Relaxed structures: I41/amd YSi2(001) on Fm-3m Cs2PtCl6(110)

9 cells of YSi2(001) on 2 of Cs2PtCl6(110), with [310] along [1-1-2]; the film is strained by +4.9% and −1.1% in the plane and −2.6% along its normal. The learned potential PET-MAD placed the film on the substrate, for up to three pairs of terminations. DFT then relaxed up to 6 Å on each side of the interface, with the rest of the substrate held and the rest of the film rigid, and the same atoms of each slab alone.

The interface (72 Cl, 24 Cs, 12 Pt, 72 Si and 36 Y atoms), relaxed in r2SCAN+rVV10:
216
Lattice="7.1792 10.153 0 -7.1792 10.153 0 0 0 50.4" pbc="T T F"
Cl -1.94 5.074 6.979
Cl 1.934 5.071 6.984
Cl -1.94 15.227 6.979
Cl 1.934 15.224 6.984
Cs 0.004 2.634 8.642
Pt 3.588 5.075 8.623
Cl -3.593 7.416 8.619
Cl 3.586 7.416 8.619
Cs 0 7.516 8.646
Cs 0.004 12.787 8.642
Cl -3.59 12.887 8.622
Cl 3.589 12.887 8.622
Pt 3.589 15.228 8.623
Cs 0 17.669 8.646
Cl -1.933 5.074 10.29
Cl 1.934 5.073 10.293
Cl -1.933 15.227 10.29
Cl 1.934 15.226 10.293
Cl -5.534 10.152 10.538
Cl -1.645 10.151 10.539
Cl 1.645 10.152 10.538
Cl 5.535 10.151 10.539
Pt 0.001 0.001 12.206
Cl 0 2.339 12.206
Cs -3.586 7.604 12.215
Cs 3.593 7.604 12.215
Cl 0 7.816 12.209
Pt 0.001 10.154 12.206
Cl 0 12.492 12.206
Cs -3.589 12.701 12.218
Cs 3.59 12.701 12.218
Cl 0 17.969 12.209
Cl -5.526 10.153 13.863
Cl -1.654 10.153 13.863
Cl 1.654 10.153 13.863
Cl 5.526 10.153 13.863
Cl -1.936 5.077 14.145
Cl 1.936 5.077 14.145
Cl -1.936 15.229 14.145
Cl 1.936 15.229 14.145
Cs 0 2.538 15.799
Pt -3.59 5.077 15.799
Pt 3.59 5.077 15.799
Cl -3.59 7.415 15.799
Cl 3.59 7.415 15.799
Cs 0 7.615 15.799
Cs 0 12.691 15.799
Cl -3.59 12.891 15.799
Cl 3.59 12.891 15.799
Cs 0 17.768 15.799
Cl -1.936 5.077 17.453
Cl 1.936 5.077 17.453
Cl -1.936 15.229 17.453
Cl 1.936 15.229 17.453
Cl -5.526 10.153 17.735
Cl -1.654 10.153 17.735
Cl 1.654 10.153 17.735
Cl 5.526 10.153 17.735
Pt 0 0 19.389
Cl 0 2.339 19.389
Cs -3.59 7.615 19.389
Cs 3.59 7.615 19.389
Cl 0 7.814 19.389
Pt 0 10.153 19.389
Cl 0 12.492 19.389
Cs -3.59 12.691 19.389
Cs 3.59 12.691 19.389
Cl 0 17.967 19.389
Cl -5.526 10.153 21.042
Cl -1.654 10.153 21.042
Cl 1.654 10.153 21.042
Cl 5.526 10.153 21.042
Cl -1.936 5.077 21.324
Cl 1.936 5.077 21.324
Cl -1.936 15.229 21.324
Cl 1.936 15.229 21.324
Cs -0.003 7.615 22.907
Cs 0.003 12.695 22.905
Cs -0.02 2.484 23.035
Pt -3.59 5.079 22.981
Pt 3.59 5.08 22.974
Cl -3.589 7.423 22.978
Cl 3.594 7.425 22.976
Cl -3.594 12.887 22.98
Cl 3.589 12.887 22.982
Cs 0.021 17.828 23.036
Cl 1.921 5.073 24.632
Cl -1.921 15.245 24.631
Cl -1.939 5.076 24.65
Cl 1.747 10.138 24.709
Cl -1.75 10.177 24.708
Cl 1.938 15.239 24.65
Cl 5.483 10.021 25.079
Cl -5.476 10.299 25.076
Pt -0.003 10.16 26.322
Cl -0.012 7.82 26.393
Cl 0.007 12.501 26.387
Cs 3.56 7.57 26.477
Cs -3.553 7.708 26.462
Cs 3.55 12.611 26.465
Cs -3.56 12.752 26.475
Pt -0.001 0.016 26.793
Cl -0.225 2.339 26.787
Cl 0.222 17.998 26.805
Cl 1.604 10.142 28.102
Cl -1.611 10.185 28.102
Cl 5.364 9.755 28.461
Cl -5.379 10.591 28.459
Y -0.004 10.179 30.295
Si -1.259 1.88 30.621
Si 2.011 4.076 30.596
Si -3.592 5.103 30.637
Si -0.431 7.271 30.607
Si 0.426 13.088 30.605
Si -2.016 16.284 30.597
Si 1.253 18.479 30.622
Si 2.832 9.6 30.658
Si -2.84 10.76 30.657
Y 5.617 9.059 31.099
Y -5.625 11.304 31.102
Y -0.794 4.566 31.816
Y 2.371 6.82 31.781
Y -3.206 7.93 31.788
Y 3.198 12.431 31.788
Y -2.377 13.542 31.78
Y 0.787 15.794 31.816
Si -1.133 1.637 32.868
Si 2.007 3.923 32.863
Si -3.594 5.107 32.905
Si -0.428 7.496 32.869
Si -6.058 8.578 32.868
Si 2.757 9.668 32.925
Si -2.771 10.701 32.925
Si 0.416 12.873 32.869
Si -2.018 16.446 32.863
Si 3.592 5.098 34.139
Si -1.956 6.242 34.144
Si 1.958 14.108 34.144
Si 0.391 2.836 34.154
Si 1.189 8.522 34.168
Si -4.42 9.636 34.152
Si 4.422 10.71 34.152
Si -1.186 11.824 34.167
Si -0.388 17.512 34.155
Y -0.001 0.022 35.291
Y -2.405 3.421 35.305
Y 0.803 5.663 35.303
Y -4.776 6.776 35.306
Y 4.006 7.912 35.298
Y -1.595 9.043 35.309
Y 1.593 11.308 35.31
Y -4.008 12.438 35.298
Y -0.805 14.687 35.302
Si 0.394 2.84 36.435
Si 3.585 5.097 36.435
Si -1.999 6.225 36.435
Si 1.192 8.481 36.435
Si -4.392 9.609 36.435
Si 4.382 10.737 36.435
Si -1.202 11.865 36.435
Si 1.989 14.121 36.435
Si -0.404 17.506 36.435
Si -0.795 4.538 37.555
Si 2.396 6.795 37.555
Si -3.188 7.923 37.555
Si 5.587 9.051 37.555
Si 0.003 10.179 37.555
Si -5.581 11.307 37.555
Si 3.193 12.435 37.555
Si -2.39 13.563 37.555
Si 0.8 15.82 37.555
Y -1.196 1.717 38.719
Y 1.995 3.973 38.719
Y -3.589 5.101 38.719
Y -0.398 7.358 38.719
Y -5.982 8.486 38.719
Y 2.792 9.614 38.719
Y -2.792 10.742 38.719
Y 0.399 12.998 38.719
Y -1.994 16.383 38.719
Si -0.796 4.538 39.851
Si 2.395 6.794 39.851
Si -3.189 7.922 39.851
Si 5.586 9.05 39.851
Si 0.002 10.178 39.851
Si -5.582 11.306 39.851
Si 3.193 12.434 39.851
Si -2.391 13.563 39.851
Si 0.8 15.819 39.851
Si 0 0.029 41.119
Si -2.393 3.414 41.119
Si 0.797 5.67 41.119
Si -4.786 6.798 41.119
Si 3.988 7.926 41.119
Si -1.596 9.054 41.119
Si 1.595 11.31 41.119
Si -3.989 12.439 41.119
Si -0.798 14.695 41.119
Y 0.402 2.842 42.28
Y 3.592 5.099 42.28
Y -1.992 6.227 42.28
Y 1.199 8.483 42.28
Y -4.385 9.611 42.28
Y 4.39 10.739 42.28
Y -1.194 11.867 42.28
Y 1.997 14.124 42.28
Y -0.396 17.508 42.28
Si 0.001 0.018 43.396
Si -2.392 3.402 43.396
Si 0.798 5.658 43.396
Si -4.785 6.787 43.396
Si 3.989 7.915 43.396
Si -1.595 9.043 43.396
Si 1.596 11.299 43.396
Si -3.988 12.427 43.396
Si -0.797 14.683 43.396

The strained slab of I41/amd YSi2(001) alone (72 Si and 36 Y atoms), relaxed in r2SCAN+rVV10:
108
Lattice="7.1792 10.153 0 -7.1792 10.153 0 0 0 25.92" pbc="T T F"
Si -1.201 1.721 6.588
Si 1.99 3.977 6.588
Si -3.594 5.105 6.589
Si -0.403 7.362 6.588
Si -5.987 8.49 6.588
Si 2.788 9.618 6.589
Si -2.796 10.746 6.588
Si 0.394 13.002 6.589
Si -1.999 16.386 6.588
Y -0.803 4.544 7.717
Y 2.388 6.8 7.717
Y -3.196 7.928 7.717
Y 5.579 9.056 7.717
Y -0.005 10.184 7.717
Y -5.589 11.312 7.717
Y 3.186 12.44 7.717
Y -2.398 13.568 7.717
Y 0.793 15.825 7.717
Si -1.204 1.727 8.853
Si 1.987 3.983 8.853
Si -3.597 5.112 8.853
Si -0.406 7.368 8.853
Si -5.99 8.496 8.853
Si 2.785 9.624 8.853
Si -2.799 10.752 8.853
Si 0.392 13.008 8.853
Si -2.002 16.393 8.853
Si 0.4 2.843 10.112
Si 3.591 5.1 10.112
Si -1.993 6.228 10.112
Si 1.198 8.484 10.112
Si -4.386 9.612 10.112
Si 4.389 10.74 10.112
Si -1.195 11.868 10.111
Si 1.996 14.124 10.112
Si -0.397 17.509 10.112
Y -0.001 0.025 11.262
Y -2.394 3.409 11.262
Y 0.796 5.665 11.262
Y -4.787 6.793 11.262
Y 3.987 7.921 11.262
Y -1.597 9.05 11.262
Y 1.594 11.306 11.262
Y -3.99 12.434 11.262
Y -0.799 14.69 11.262
Si 0.393 2.843 12.396
Si 3.584 5.1 12.396
Si -2 6.228 12.396
Si 1.191 8.484 12.396
Si -4.393 9.612 12.396
Si 4.381 10.74 12.396
Si -1.202 11.868 12.396
Si 1.988 14.124 12.396
Si -0.405 17.509 12.396
Si -0.796 4.542 13.516
Si 2.395 6.798 13.516
Si -3.189 7.926 13.516
Si 5.586 9.054 13.516
Si 0.002 10.182 13.516
Si -5.582 11.31 13.516
Si 3.193 12.438 13.516
Si -2.391 13.566 13.516
Si 0.8 15.823 13.516
Y -1.197 1.72 14.68
Y 1.994 3.976 14.68
Y -3.59 5.104 14.68
Y -0.399 7.361 14.68
Y -5.983 8.489 14.68
Y 2.792 9.617 14.68
Y -2.792 10.745 14.68
Y 0.398 13.001 14.68
Y -1.995 16.386 14.68
Si -0.796 4.541 15.811
Si 2.394 6.797 15.811
Si -3.189 7.925 15.811
Si 5.585 9.053 15.811
Si 0.001 10.181 15.811
Si -5.583 11.309 15.811
Si 3.192 12.438 15.811
Si -2.392 13.566 15.811
Si 0.799 15.822 15.811
Si -0.001 0.032 17.08
Si -2.394 3.417 17.08
Si 0.797 5.673 17.08
Si -4.787 6.801 17.08
Si 3.987 7.929 17.08
Si -1.596 9.057 17.08
Si 1.594 11.313 17.08
Si -3.99 12.442 17.08
Si -0.799 14.698 17.08
Y 0.401 2.845 18.241
Y 3.591 5.102 18.241
Y -1.992 6.23 18.241
Y 1.198 8.486 18.241
Y -4.386 9.614 18.241
Y 4.389 10.742 18.241
Y -1.195 11.87 18.241
Y 1.996 14.127 18.241
Y -0.397 17.511 18.241
Si 0 0.021 19.356
Si -2.393 3.405 19.356
Si 0.798 5.661 19.356
Si -4.786 6.79 19.356
Si 3.989 7.918 19.356
Si -1.595 9.046 19.356
Si 1.595 11.302 19.356
Si -3.988 12.43 19.356
Si -0.798 14.686 19.356
